Relaxed structures: amorphous Zr52Ti33La15 oxide

A learned potential made each cell by melting and quenching, and DFT then relaxed it at 0 K.

A cell of the glass, with its volume free (La6O67Ti11Zr18), relaxed in r2SCAN+rVV10:
102
Lattice="10.833 0 0 0 10.833 0 0 0 10.833" pbc="T T T"
Zr 1.698 3.9 0.288
O 2.108 0.101 0.394
Zr 3.122 9.198 0.55
O 0.306 5.404 0.706
O 6.174 4.514 0.799
O 5.98 7.147 1.024
O 1.502 7.917 1.145
O 10.373 10.631 1.115
O 0.109 2.76 1.163
O 4.966 10.046 1.193
O 3.132 5.265 1.313
O 7.452 9.483 1.281
Ti 9.099 2.727 1.427
O 8.72 6.691 1.563
O 2.836 2.782 1.658
Zr 9.296 9.01 1.79
La 5.344 1.509 2.162
O 7.847 1.639 2.229
Zr 6.988 5.778 2.21
O 8.738 4.279 2.45
Zr 10.277 5.825 2.475
O 3.439 8.62 2.524
Zr 5.829 8.681 2.539
La 1.228 1.142 2.569
Ti 1.659 7.968 2.968
O 10.463 7.822 3.12
Zr 3 4.418 3.174
O 3.562 0.49 3.312
O 5.005 3.798 3.268
O 5.208 6.567 3.303
O 1.448 6.099 3.379
O 7.57 7.926 3.401
O 9.358 10.382 3.617
O 1.39 9.711 3.703
O 6.545 0.016 3.804
O 1.39 3.434 3.836
Ti 8.166 0.853 4.002
O 9.711 2.37 4.058
O 7.245 5.241 4.316
Ti 3.27 9.85 4.277
Ti 8.614 3.881 4.532
O 9.808 5.514 4.466
O 4.967 8.947 4.456
O 7.08 2.729 4.778
O 2.653 7.883 4.796
Ti 5.621 3.815 4.997
O 3.303 5.268 5.03
Zr 8.457 7.108 5.042
O 1.481 1.1 5.134
Zr 4.558 6.929 5.095
O 4.275 2.612 5.483
Zr 0.44 2.93 5.58
Zr 1.312 6.443 5.631
La 10.617 10.113 5.71
O 6.453 7.418 5.838
O 8.298 0.612 5.932
O 3.608 10.447 6.012
O 10.629 7.632 6.095
Ti 3.151 1.395 6.248
O 9.309 3.737 6.234
O 8.527 8.808 6.184
La 6.339 9.948 6.184
O 5.441 5.106 6.391
O 0.964 4.739 6.477
O 8.408 6.169 6.902
O 10.418 1.468 6.962
O 1.872 2.552 7.088
O 2.695 6.949 7.211
Zr 6.442 6.564 7.736
O 5.134 8.444 7.741
Ti 8.614 1.112 7.833
O 4.125 1.547 7.848
La 3.219 4.475 7.751
Ti 9.3 7.937 7.823
Zr 9.11 4.58 8.127
O 7.807 2.681 8.225
O 10.212 9.447 8.151
O 7.309 10.812 8.315
Ti 0.588 1.95 8.531
Ti 3.592 7.929 8.578
O 1.591 0.384 8.724
O 4.672 6.238 8.74
O 10.169 6.424 8.708
O 7.665 7.949 8.704
O 7.242 5.045 8.95
O 10.654 3.619 8.954
O 9.927 0.969 9.352
O 1.796 8.537 9.503
O 4.01 9.954 9.498
O 2.15 2.657 9.639
Zr 3.531 1.074 9.652
O 4.609 3.95 9.682
O 2.2 5.505 9.741
Zr 6.502 3.252 9.876
Zr 0.246 10.178 10.042
La 6.369 9.554 10.05
Zr 0.689 6.909 10.163
O 4.033 7.672 10.44
O 5.473 1.513 10.525
O 10.097 8.418 10.707
O 8.344 3.155 10.768
Zr 4.583 5.719 10.82

A cell of the glass, with its volume free (La4O66Ti12Zr18), relaxed in r2SCAN+rVV10:
100
Lattice="10.6934 0 0 0 10.6934 0 0 0 10.6934" pbc="T T T"
La 10.365 5.459 0.07
Zr 6.764 6.349 0.189
O 4.63 1.942 0.412
O 8.82 0.053 0.497
O 4.849 5.82 0.514
Zr 3.027 6.73 0.478
O 3.315 10.426 0.484
O 0.854 0.775 0.742
Ti 4.441 3.9 0.757
O 1.083 7.522 0.816
O 6.171 10.32 0.776
Ti 9.66 1.819 1.121
O 2.656 4.771 1.149
O 9.142 8.169 1.135
O 7.958 2.26 1.434
Ti 7.754 9.477 1.413
O 10.573 3.395 1.456
O 6.805 7.754 1.649
O 8.187 5.617 1.85
O 2.532 2.283 1.903
Ti 4.858 0.057 2.028
O 3.086 7.729 2.298
O 4.907 3.791 2.461
Ti 1.438 0.681 2.601
O 0.666 5.739 2.563
Ti 1.155 7.464 2.714
Zr 1.42 3.882 2.787
Ti 8.366 7.213 2.754
O 10.226 1.092 2.88
O 5.529 1.388 2.947
La 7.169 3.615 3.042
O 1.117 9.513 3.088
O 3.26 0.211 3.235
O 7.969 9.529 3.175
O 5.248 9.394 3.33
O 10.053 7.66 3.686
Zr 4.032 2.35 4.047
O 1.504 1.88 4.082
O 2.932 4.172 4.212
Zr 3.357 9.032 4.223
O 7.352 7.19 4.307
O 8.345 1.953 4.391
O 10.617 3.834 4.381
O 2.083 7.338 4.524
Ti 10.166 2.01 4.615
Zr 6.767 9.148 4.911
Zr 10.64 9.188 4.94
O 5.668 3.017 5.009
O 8.081 4.554 5.019
O 5.009 6.233 5.22
Zr 3.14 5.748 5.526
O 1.986 9.82 5.576
O 10.55 0.502 5.723
O 8.662 9.618 5.703
O 6.432 0.412 5.831
O 3.659 1.243 5.906
O 4.739 9.188 5.885
Zr 6.858 5.851 6.004
Zr 7.329 2.382 6.162
Zr 9.982 4.723 6.179
O 9.457 2.788 6.516
O 1.198 5.616 6.614
Zr 1.744 0.785 6.806
O 8.818 6.247 6.789
O 6.874 7.94 6.763
O 0.002 8.472 6.768
Ti 4.983 0.436 6.901
O 1.284 2.695 6.904
O 3.609 4.383 7.07
O 3.245 7.256 7.134
O 7.008 4.045 7.258
Ti 9.24 10.471 7.311
O 8.183 1.162 7.779
O 5.605 1.951 7.839
Zr 5.077 7.885 7.8
O 5.681 5.951 7.936
Zr 1.315 7.398 7.868
O 0.08 0.57 8.221
Zr 5.246 4.004 8.325
Zr 1.93 4.172 8.256
O 10.398 4.36 8.271
Ti 10.162 2.452 8.427
Zr 8.428 7.408 8.408
O 5.033 9.943 8.414
O 2.9 0.722 8.626
O 8.809 9.41 8.685
O 1.834 9.084 8.925
O 10.36 7.319 9.146
O 1.9 5.939 9.389
O 1.086 2.755 9.542
O 6.697 7.805 9.483
Ti 3.461 9.725 9.527
O 3.494 3.553 9.56
O 8.338 5.826 9.737
O 4.002 7.951 9.756
O 9.218 2.405 9.936
La 6.904 1.454 10.077
O 6.089 3.949 10.235
La 10.631 9.419 10.419
Zr 2.615 1.746 10.502

A cell of the glass, with its volume free (La6O67Ti11Zr18), relaxed in r2SCAN+rVV10:
102
Lattice="10.8456 0 0 0 10.8456 0 0 0 10.8456" pbc="T T T"
O 4.1 1.782 0.038
O 10.343 8.05 0.216
O 6.66 1.292 0.298
O 10.141 5.142 0.469
O 4.645 9.87 0.605
O 1.443 0.541 0.655
O 1.307 2.875 0.913
O 7.423 4.362 0.924
O 7.983 7.045 1.042
O 3.965 7.305 1.087
O 7.612 9.716 1.146
O 2.776 5.141 1.174
O 9.076 2.308 1.334
Ti 9.714 6.758 1.344
Zr 6.004 5.775 1.448
O 9.878 0.048 1.497
Ti 5.249 2.144 1.465
La 0.999 9.347 1.496
Ti 7.987 0.698 1.581
Ti 0.189 1.473 1.841
Zr 0.846 4.563 1.753
O 5.069 3.873 1.911
O 1.025 6.794 2.172
Ti 4.743 8.971 2.187
O 6.05 7.7 2.368
Zr 8.511 3.926 2.606
Ti 2.923 6.65 2.61
O 6.622 1.497 2.694
O 3.937 1.869 2.724
O 9.83 5.488 2.896
O 9.722 8.085 2.906
O 3.027 8.772 2.86
O 10.797 3.094 3.036
Zr 7.744 8.652 3.042
O 7.031 5.311 3.222
O 0.919 0.484 3.274
O 4.394 5.784 3.275
Ti 3.822 3.707 3.456
O 2.053 4.677 3.517
O 8.196 10.594 3.648
O 5.486 9.803 3.735
O 8.114 2.858 4.214
Zr 0.096 6.702 4.239
La 3.208 0.238 4.35
O 2.062 7.128 4.567
O 5.111 3.805 4.736
Zr 6.844 1.148 4.776
O 2.84 2.658 4.799
O 7.235 7.779 4.84
Zr 0.945 3.339 4.958
Zr 6.024 5.592 5.021
La 10.277 10.412 5.031
O 10.69 5 5.358
O 5.018 1.212 5.47
O 10.3 8.061 5.49
O 10.257 2.106 5.584
O 4.709 7.071 5.582
O 7.847 5.064 5.835
Zr 5.782 8.891 5.925
Ti 8.772 3.465 5.982
O 1.547 0.173 6.128
O 3.768 9.386 6.212
O 7.055 10.44 6.229
Zr 2.878 7.194 6.4
O 7.663 2.127 6.498
O 2.451 5.342 6.877
O 1.424 2.921 6.981
La 4.183 2.989 6.961
La 8.738 7.007 6.97
O 9.482 0.043 7.096
O 5.457 4.976 7.112
O 6.488 7.79 7.477
O 9.724 3.731 7.572
O 1.657 8.399 7.629
Zr 10.65 1.644 7.722
Zr 2.519 10.295 7.731
Ti 7.751 0.598 7.891
O 10.714 6.268 7.943
Zr 0.987 4.593 8.167
O 6.12 1.604 8.321
O 3.478 1.159 8.505
Zr 5.891 6.179 8.677
O 1.053 0.429 8.838
O 9.321 8.372 8.83
O 8.903 1.565 8.947
O 4.31 9.623 8.853
O 7.789 5.736 8.971
O 3.812 6.874 8.993
Zr 0.474 7.706 9.196
O 7.108 10.219 9.208
O 2.894 3.852 9.259
O 0.403 2.945 9.387
Zr 5.245 0.495 9.68
O 1.48 5.965 9.797
La 8.68 3.701 9.898
Zr 2.074 1.855 10.068
Ti 3.249 5.347 10.223
O 6.016 7.758 10.205
Ti 3.983 8.394 10.175
Zr 7.832 8.597 10.226
O 2.137 8.696 10.278
O 5.148 5.167 10.399

A cell of the glass, with its volume free (La4O66Ti12Zr18), relaxed in r2SCAN+rVV10:
100
Lattice="10.6472 0 0 0 10.6472 0 0 0 10.6472" pbc="T T T"
O 4.711 6.607 0.101
Ti 2.969 5.803 0.217
O 1.531 1.684 0.438
Zr 8.285 0.824 0.567
Zr 7.111 5.777 0.632
Zr 0.329 8.525 0.711
O 6.518 10.293 0.857
O 3.819 10.547 0.884
Zr 3.952 8.425 1.074
O 7.237 2.565 1.228
Zr 5.292 3.31 1.224
O 0.259 6.409 1.164
O 3.309 4.24 1.265
O 7.208 7.707 1.348
Zr 1.214 3.492 1.485
O 10.478 10.451 1.487
O 2.023 8.98 1.688
O 2.919 6.735 1.766
Zr 2.037 0.32 2.116
O 10.041 3.64 2.141
O 5.799 5.099 2.069
O 9.86 8.195 2.507
O 8.385 0.533 2.642
O 8.179 5.843 2.592
O 5.145 8.284 2.671
O 5.016 2.308 2.949
O 1.85 2.246 3.027
Zr 10.194 6.049 3.107
O 1.345 4.896 3.201
Ti 9.66 9.877 3.197
Ti 6.909 7.189 3.317
La 5.961 10.582 3.267
O 3.49 0.24 3.562
La 8.207 3.028 3.626
La 3.749 5.652 3.578
O 7.594 8.808 3.739
O 0.872 10.134 3.77
Ti 3.667 1.997 4.296
Zr 1.038 3.445 4.723
O 3.188 3.74 4.671
O 9.828 4.64 4.688
O 5.583 6.796 4.695
O 0.165 7.1 4.817
O 2.899 7.675 4.812
O 10.174 1.982 4.895
O 6.565 4.204 4.852
O 7.565 0.99 5.074
O 8.044 6.699 5.062
O 9.567 9.683 5.172
Zr 1.267 8.795 5.26
O 5.879 9.706 5.574
O 4.723 1.458 5.715
O 2.146 1.691 5.696
Zr 4.479 8.324 5.947
Zr 7.731 8.626 5.891
Ti 6.704 5.49 5.991
Ti 9.416 0.827 6.069
O 1.216 4.764 6.302
Zr 9.903 5.937 6.387
O 2.877 9.772 6.411
Zr 6.573 0.955 6.89
Ti 3.246 1.055 6.984
O 8.194 4.995 7.016
O 6.212 7.582 7.015
O 8.492 1.94 7.141
O 9.087 7.753 7.229
O 0.806 8.336 7.279
O 5.376 5.177 7.359
O 8.005 10.024 7.386
O 10.444 0.113 7.538
O 6.124 2.798 7.685
O 3.705 7.707 7.736
O 3.366 2.893 7.758
O 4.904 0.23 7.933
Zr 1.77 4.234 8.173
O 0.77 2.563 8.346
O 10.517 5.284 8.303
Ti 9.656 9.192 8.308
Zr 2.234 9.008 8.457
Ti 4.862 3.655 8.578
O 2.496 0.43 8.684
Zr 5.214 6.725 8.686
La 8.238 3.351 8.843
O 3.512 5.171 9.025
Ti 0.712 1.133 9.451
O 6.996 1.137 9.503
O 7.089 7.051 9.567
O 0.569 9.784 9.639
O 10.073 7.584 9.665
O 5.214 8.892 9.841
Zr 5.123 0.443 9.932
O 9.668 1.688 10.041
O 6.114 4.462 9.968
O 8.607 9.578 10.043
Ti 10.342 5.863 10.078
O 2.281 7.693 10.093
O 4.574 2.413 10.151
O 1.319 4.688 10.286
O 8.83 5.001 10.529
Ti 7.042 8.697 10.481

A cell of the glass, with its volume free (La6O67Ti11Zr18), relaxed in r2SCAN+rVV10:
102
Lattice="10.8999 0 0 0 10.8999 0 0 0 10.8999" pbc="T T T"
La 10.862 5.445 0.032
O 4.127 2.505 0.066
O 8.938 7.118 0.161
Zr 8.557 2.639 0.353
Zr 1.038 1.988 0.506
O 7.662 0.646 0.704
Zr 2.799 7.392 0.683
Zr 5.752 9.164 0.831
O 2.555 0.411 0.958
O 6.237 7.124 1.146
La 9.366 9.271 1.266
Zr 4.275 4.157 1.376
O 8.1 4.548 1.395
O 10.489 3.189 1.472
O 0.861 7.515 1.517
O 2.924 5.629 1.595
O 10.752 0.518 1.657
Ti 3.931 1.303 1.699
O 4.089 8.438 1.932
O 2.543 2.725 2.137
O 5.165 10.791 2.21
O 7.164 9.415 2.278
O 8.308 2.341 2.443
O 5.339 2.63 2.41
Zr 7.052 0.676 2.716
O 10.251 5.655 2.841
Ti 10.027 1.454 3.028
O 5.279 5.268 3.004
Ti 6.058 6.95 3.005
Ti 8.992 4.228 3.071
Ti 0.382 7.062 3.279
O 3.305 0.668 3.48
O 7.702 6.843 3.549
O 8.836 0.196 3.646
O 10.082 8.329 3.7
Zr 3.942 9.605 3.718
O 2.261 8.72 4.075
O 9.967 3.082 4.196
O 7.678 4.347 4.238
O 0.486 1.159 4.312
Zr 2.324 2.263 4.33
Zr 5.834 3.575 4.29
O 5.101 7.855 4.363
O 6.416 1.623 4.562
O 3.76 3.631 4.597
O 1.037 6.465 4.941
La 3.407 6.017 5.14
Zr 8.594 7.586 5.236
O 7.471 9.291 5.442
La 0.717 9.881 5.497
O 4.756 10.16 5.61
O 1.24 3.357 5.762
O 5.503 5.068 5.792
O 2.513 0.926 5.902
Ti 10.579 2.329 5.915
La 7.683 0.633 6.264
O 10.017 0.536 6.404
O 9.249 5.874 6.405
O 10.114 8.26 6.415
Ti 5.822 8.711 6.368
O 7.019 7.195 6.584
O 8.932 2.87 6.71
Zr 0.382 6.402 6.978
Zr 4.055 0.668 7.081
O 4.551 7.297 7.084
O 2.291 5.39 7.222
Ti 5.92 5.79 7.409
O 0.396 2.166 7.731
O 1.918 7.8 7.658
O 6.658 4.048 7.832
O 6.256 9.641 7.812
Zr 8.74 4.495 7.85
O 0.753 9.983 7.857
O 5.831 1.365 7.966
O 3.556 2.568 8.066
Zr 1.736 3.579 8.12
O 10.819 4.735 8.121
O 3.411 10.302 8.338
O 8.431 0.11 8.514
Zr 10.462 0.533 8.635
O 4.481 5.225 8.579
Ti 3.35 6.792 8.622
La 8.448 8.333 8.628
O 7.331 6.221 8.847
O 10.542 7.197 8.835
Ti 0.815 8.619 9.067
Zr 5.227 3.264 9.171
Zr 6.723 0.33 9.596
O 1.521 0.874 9.689
O 8.85 4.353 9.939
O 1.966 6.445 9.914
O 10.255 9.59 9.913
O 6.898 2.372 10.024
O 4.214 7.655 10.028
Ti 2.917 10.643 10.066
O 10.06 1.761 10.247
O 1.445 3.616 10.173
O 7.233 9.287 10.368
O 2.013 9.107 10.458
O 4.868 10.69 10.537
O 5.572 4.664 10.841
Zr 7.395 5.827 10.884

A cell of the glass, with its volume free (La6O67Ti11Zr18), relaxed in r2SCAN+rVV10:
102
Lattice="10.9628 0 0 0 10.9628 0 0 0 10.9628" pbc="T T T"
Zr 10.23 6.067 0.129
O 8.369 5.347 0.169
Zr 2.727 6.409 0.194
Ti 0.56 1.711 0.626
O 3.326 8.358 0.645
O 9.276 7.745 0.701
O 2.42 1.958 0.919
Zr 4.395 1.042 0.952
La 0.042 9.304 1.023
O 0.947 7.13 1.229
Ti 8.023 1.106 1.281
O 2.361 4.771 1.335
Zr 7.422 6.889 1.286
O 6.307 0.348 1.43
O 7.438 2.822 1.605
O 4.783 2.941 1.648
O 8.797 10.21 1.668
O 6.221 5.402 1.839
O 10.003 1.847 1.903
O 10.393 5.301 2.042
O 6.18 8.634 2.073
Ti 2.914 3.357 2.271
O 3.722 10.551 2.414
O 0.779 0.171 2.454
Zr 4.111 8.531 2.571
O 3.279 6.671 2.762
Zr 10.048 3.595 3.036
Zr 1.285 5.911 2.997
Zr 6.242 3.883 3.082
O 1.162 3.788 3.155
Zr 7.748 9.45 3.236
O 8.141 7.439 3.349
O 8.249 0.782 3.516
O 2.798 1.824 3.473
O 8.259 4.353 3.606
Ti 10.357 0.502 3.662
O 4.07 4.107 3.671
Ti 2.433 10.944 3.811
O 2.095 9.049 3.893
O 0.085 7.123 4.215
O 9.759 9.694 4.16
O 5.939 2.229 4.549
O 4.678 8.034 4.499
O 10.268 2.124 4.571
O 6.209 5.34 4.7
Zr 4.217 6.05 4.826
Zr 8.557 6.066 4.883
O 6.688 10.169 4.914
O 0.808 0.044 4.994
Ti 7.19 0.969 4.955
O 10.379 4.681 5
O 2.191 5.713 4.953
Zr 3.845 2.422 5.127
Zr 0.437 8.854 5.182
O 3.537 0.25 5.278
O 2.185 2.876 6.145
O 4.443 4.195 6.12
O 8.282 1.449 6.285
Zr 9.675 3.078 6.341
O 8.164 4.429 6.29
Zr 0.674 5.743 6.296
O 7.385 6.999 6.284
O 9.822 6.96 6.48
La 4.94 9.26 6.487
O 4.832 6.661 6.845
O 1.308 7.692 6.788
Zr 6.297 4.907 6.893
O 10.688 9.692 7.232
La 1.708 0.871 7.263
O 4.244 1.903 7.294
O 10.525 1.798 7.678
Ti 3.316 3.823 7.677
O 10.616 4.411 7.666
O 2.061 5.098 7.722
O 2.91 9.93 7.714
Ti 8.37 7.185 7.878
O 6.459 0.102 8.076
O 6.83 3.064 8.137
Ti 0.242 8.238 8.224
La 8.957 0.22 8.269
Ti 5.687 1.71 8.403
O 8.096 8.846 8.431
O 4.784 4.566 8.554
O 7.062 5.942 8.571
O 5.05 8.726 8.794
O 2.21 2.796 8.879
O 10.032 7.027 9.021
Ti 0.797 3.958 9.09
Zr 5.081 6.686 9.093
O 3.064 7.164 9.262
Zr 3.135 9.196 9.547
O 1.02 8.905 9.712
O 1.038 5.484 10.093
O 5.333 1.925 10.182
La 6.514 9.772 10.355
O 8.176 0.804 10.474
O 10.938 3.128 10.549
O 4.187 10.627 10.478
O 0.278 0.335 10.585
La 6.369 4.023 10.63
O 6.453 7.481 10.619
O 4.548 5.664 10.784
